Relaxed structures: Fm-3m LaBi(100) on P42/mnm MgSb2O6(100)

2 cells of LaBi(100) on 1 of MgSb2O6(100), with [011] along [010]; the film is strained by −0.8% and −1.3% in the plane and +0.4% along its normal. The learned potential PET-MAD placed the film on the substrate, for up to three pairs of terminations. DFT then relaxed up to 6 Å on each side of the interface, with the rest of the substrate held and the rest of the film rigid, and the same atoms of each slab alone.

The interface (8 Bi, 8 La, 8 Mg, 48 O and 16 Sb atoms), relaxed in r2SCAN+rVV10:
88
Lattice="4.6503 0 0 0 9.2538 0 0 0 44.8" pbc="T T F"
O 2.917 2.961 7.083
O 2.921 6.292 7.083
O 3.145 0 7.213
Mg 2.368 4.627 8.056
Sb 2.409 1.557 8.191
Sb 2.41 7.695 8.191
O 1.311 0 8.916
O 1.269 3.017 9.028
O 1.268 6.237 9.027
O 3.696 4.627 9.633
O 3.679 1.556 9.667
O 3.677 7.698 9.668
Mg 0.024 0 10.546
Sb 4.636 3.082 10.518
Sb 4.635 6.173 10.518
O 0.942 1.589 11.428
O 0.886 4.628 11.396
O 0.942 7.665 11.429
O 3.256 3.043 11.946
O 3.256 6.211 11.947
O 3.221 0.001 11.983
Sb 2.325 1.55 12.862
Mg 2.325 4.627 12.862
Sb 2.325 7.703 12.862
O 1.437 0 13.75
O 1.404 3.041 13.783
O 1.404 6.212 13.783
O 3.729 1.585 14.266
O 3.762 4.627 14.299
O 3.729 7.668 14.266
Mg 0 0 15.187
Sb 0 3.076 15.187
Sb 0 6.177 15.187
O 0.921 1.585 16.108
O 0.888 4.627 16.075
O 0.921 7.668 16.108
O 3.213 0 16.624
O 3.246 3.041 16.591
O 3.246 6.212 16.591
Sb 2.325 1.55 17.512
Mg 2.325 4.627 17.512
Sb 2.325 7.703 17.512
O 1.437 0 18.4
O 1.404 3.041 18.433
O 1.404 6.212 18.433
O 3.729 1.585 18.916
O 3.762 4.627 18.949
O 3.729 7.668 18.916
Mg 0 0 19.837
Sb 0 3.076 19.837
Sb 0 6.177 19.837
O 0.89 4.625 20.721
O 0.901 1.601 20.793
O 0.906 7.655 20.784
O 3.224 3.021 21.223
O 3.223 6.227 21.217
O 3.189 9.25 21.233
Sb 2.343 1.538 22.161
Mg 2.308 4.623 22.176
Sb 2.34 7.705 22.158
O 1.448 9.249 23.018
O 1.476 2.991 23.215
O 1.477 6.246 23.195
O 3.968 4.626 23.291
O 3.726 1.468 23.593
O 3.735 7.774 23.584
Sb 4.548 3.055 24.468
Sb 4.553 6.204 24.465
Mg 0.229 9.229 24.523
O 0.88 1.474 25.645
O 1.019 7.697 25.571
O 1.787 4.505 26.331
La 2.3 2.434 27.001
La 2.208 6.569 27.052
Bi 4.478 9.077 28.483
Bi 0.01 4.46 28.598
La 0.811 2.082 30.975
La 0.81 6.732 31.003
Bi 3.174 4.4 31.224
Bi 3.159 9.028 31.2
Bi 0.96 2.083 34.39
La 3.289 4.399 34.437
Bi 0.96 6.71 34.39
La 3.289 9.025 34.437
La 0.963 2.092 37.608
La 0.963 6.719 37.608
Bi 3.287 4.402 37.736
Bi 3.287 9.029 37.736

The strained slab of Fm-3m LaBi(100) alone (8 Bi and 8 La atoms), relaxed in r2SCAN+rVV10:
16
Lattice="4.6503 0 0 0 9.2538 0 0 0 23.04" pbc="T T F"
Bi 0.865 1.983 6.489
Bi 0.865 6.61 6.489
La 3.19 4.296 6.647
La 3.19 8.923 6.648
La 0.866 1.981 9.84
La 0.866 6.608 9.84
Bi 3.191 4.294 9.898
Bi 3.191 8.921 9.898
Bi 0.866 1.976 13.169
La 3.195 4.291 13.216
Bi 0.866 6.603 13.169
La 3.195 8.918 13.216
La 0.868 1.985 16.386
La 0.868 6.612 16.386
Bi 3.192 4.295 16.514
Bi 3.192 8.921 16.514
